Relaxed structures: ZrNI on Mo0.25W0.75Se2

In the stack, the two sheets are strained by up to about 3% to share a cell.

The stack (I26Mo4N26Se32W12Zr26), relaxed in r2SCAN+rVV10:
126
Lattice="13.3324 0 0 -6.6662 11.5462 0 0 0 27.9809" pbc="T T F"
Se -0.001 1.928 7.007
Se 3.333 1.926 7.015
Se 6.666 1.927 7.011
Se 9.998 1.925 7.016
Se -1.665 4.811 7.01
Se 1.664 4.81 7.01
Se 5.001 4.809 7.01
Se 8.332 4.809 7.01
Se -3.331 7.699 7.008
Se 0 7.697 7.017
Se 3.332 7.698 7.009
Se 6.667 7.696 7.013
Se -4.997 10.584 7.005
Se -1.667 10.584 7.009
Se 1.667 10.582 7.009
Se 4.996 10.582 7.005
Mo 6.667 0 8.667
Mo 13.331 0 8.658
W -1.663 2.891 8.665
W 1.657 2.891 8.665
W 5.006 2.891 8.668
W 8.325 2.89 8.668
Mo -3.332 5.774 8.666
W -0.001 5.765 8.668
Mo 3.333 5.771 8.667
W 6.668 5.764 8.666
W -4.991 8.664 8.661
W -1.671 8.666 8.666
W 1.674 8.662 8.667
W 4.994 8.661 8.662
W -3.333 11.541 8.663
W 3.332 11.537 8.664
Se -0.006 1.923 10.317
Se 3.328 1.926 10.318
Se 6.665 1.927 10.327
Se 9.998 1.921 10.319
Se -1.667 4.811 10.326
Se 1.662 4.809 10.326
Se 5.003 4.81 10.325
Se 8.334 4.812 10.325
Se -3.331 7.705 10.321
Se 0.001 7.698 10.323
Se 3.337 7.695 10.322
Se 6.672 7.699 10.311
Se -5.001 10.587 10.31
Se -1.67 10.587 10.323
Se 1.67 10.579 10.324
Se 5 10.579 10.312
I 8.002 0.469 14.005
I 4.416 1.351 14.007
I 0.829 2.244 14.012
I 10.568 3.134 14.006
I 6.974 4.018 14.004
I 3.386 4.907 14.005
I -0.201 5.795 14.003
I -3.795 6.679 14.009
I 5.944 7.571 14.014
I 2.357 8.463 14.006
I -1.228 9.343 14.006
I -4.816 10.231 14.019
I 4.925 11.13 14.017
Zr 2.361 0.761 16.223
Zr 12.104 1.651 16.221
Zr 8.515 2.538 16.22
Zr 4.926 3.427 16.22
Zr 1.336 4.314 16.22
Zr -2.254 5.202 16.22
Zr 7.49 6.091 16.221
Zr 3.899 6.98 16.22
Zr 0.31 7.868 16.22
Zr -3.278 8.755 16.221
Zr 6.463 9.643 16.223
Zr 2.873 10.533 16.221
Zr -0.717 11.422 16.22
N 0.31 0.17 16.632
N 10.052 1.059 16.632
N 6.464 1.947 16.631
N 2.875 2.835 16.632
N -0.715 3.723 16.631
N 9.027 4.61 16.631
N 5.438 5.499 16.631
N 1.848 6.387 16.63
N -1.741 7.274 16.63
N 8.002 8.162 16.633
N 4.411 9.052 16.631
N 0.822 9.941 16.632
N -2.766 10.828 16.632
N 2.361 0.762 18.376
N 12.103 1.65 18.376
N 8.515 2.539 18.376
N 4.926 3.426 18.376
N 1.336 4.315 18.375
N -2.254 5.202 18.375
N 7.489 6.091 18.376
N 3.9 6.979 18.375
N 0.309 7.867 18.375
N -3.278 8.756 18.376
N 6.463 9.645 18.376
N 2.874 10.532 18.376
N -0.716 11.421 18.376
Zr 0.309 0.171 18.787
Zr 10.053 1.058 18.787
Zr 6.465 1.947 18.787
Zr 2.875 2.835 18.787
Zr -0.715 3.723 18.787
Zr 9.027 4.611 18.787
Zr 5.437 5.499 18.786
Zr 1.848 6.388 18.786
Zr -1.741 7.274 18.786
Zr 8.002 8.163 18.787
Zr 4.413 9.051 18.786
Zr 0.823 9.939 18.786
Zr -2.766 10.828 18.788
I 8.002 0.466 20.996
I 4.412 1.355 20.996
I 0.823 2.242 20.996
I 10.565 3.131 20.997
I 6.976 4.019 20.996
I 3.387 4.907 20.996
I -0.203 5.795 20.997
I -3.792 6.683 20.996
I 5.951 7.571 20.996
I 2.361 8.46 20.996
I -1.228 9.347 20.996
I -4.818 10.236 20.996
I 4.925 11.124 20.997
